Computed properties of Bi2Sn3Sb6 (R3m)

This crystal was modelled from Bi2Sn3As6 (R3m; itself a constructed crystal) by replacing As by Sb.

How was it computed?
r2SCAN: meta-GGA DFT (VASP), gave the structure
HSE06: hybrid DFT (VASP), at the r2SCAN geometry
PBEsol: plane-wave DFT (VASP), relaxed for itself
MACE-MPA-0: machine-learned potential, relaxed for itself

Computing times, on virtual CPUs of a shared Intel Xeon server
Method | k-points | One run
r2SCAN (VASP) | 8×8×8 | 3.6 min on 8 CPUs
PBEsol (VASP) | 8×8×8 | 4.3 min on 4 CPUs
rSCAN (VASP) | 8×8×8 | 14 min on 2 CPUs
MGGAC (VASP) | 8×8×8 | 4.5 min on 6 CPUs
HSE06 (VASP) | 8×8×8 | 3.9 h on 16 CPUs
MACE-MPA-0 | n/a | under 1 s on 1 CPU
One run is the wall time to compute the 11-atom cell from scratch, at fixed geometry with those k-points, plus any analysis of its bands, orbitals and charges, which differs between methods. HSE06 (VASP) takes its exact exchange from every second k-point along each axis.

HSE06 tends to make a metal's bands too wide and its moments too large, so a GGA is often nearer to measurement. The density of states is a broadened average over interpolated bands, and can be 20% or more from the value at the Fermi level itself.

What does the calculation predict?
Property | Method and value
Formation energy (eV/atom) | r2SCAN gives 0.026, PBEsol gives −0.011, MACE-MPA-0 gives 0.007
Volume per atom (Å³) | r2SCAN gives 31.01, PBEsol gives 29.80, MACE-MPA-0 gives 31.58
Density of states within 0.4 eV of E_F (states/eV per atom) | r2SCAN gives 0.36, HSE06 gives 0.30, PBEsol gives 0.41

It has no band gap in r2SCAN, and the states at the Fermi level are mainly Sn p and Sb p. It has none in HSE06 either.

What is known of its stability?
At 0 K, MACE-MPA-0 finds a vibration that is very soft or unstable. In r2SCAN it is unstable against its elements.

Where are the atoms?
The crystal is trigonal (R3m). Its primitive cell in extended XYZ format, in Å:
11
Lattice="4.4118 0 0 -2.2059 -3.8208 0 0 2.5472 -20.2371" pbc="T T T"
Sb 0 0 -10.985
Sb 0 -2.547 -1.939
Sb 0 -2.547 -7.053
Sb 2.206 1.274 -18.525
Sb 2.206 -1.274 -3.498
Sb 2.206 -1.274 -14.874
Sn 2.206 -1.274 -20.191
Sn 0 0 -5.594
Sn 0 0 -16.836
Bi 2.206 1.274 -13.215
Bi 2.206 -1.274 -9.352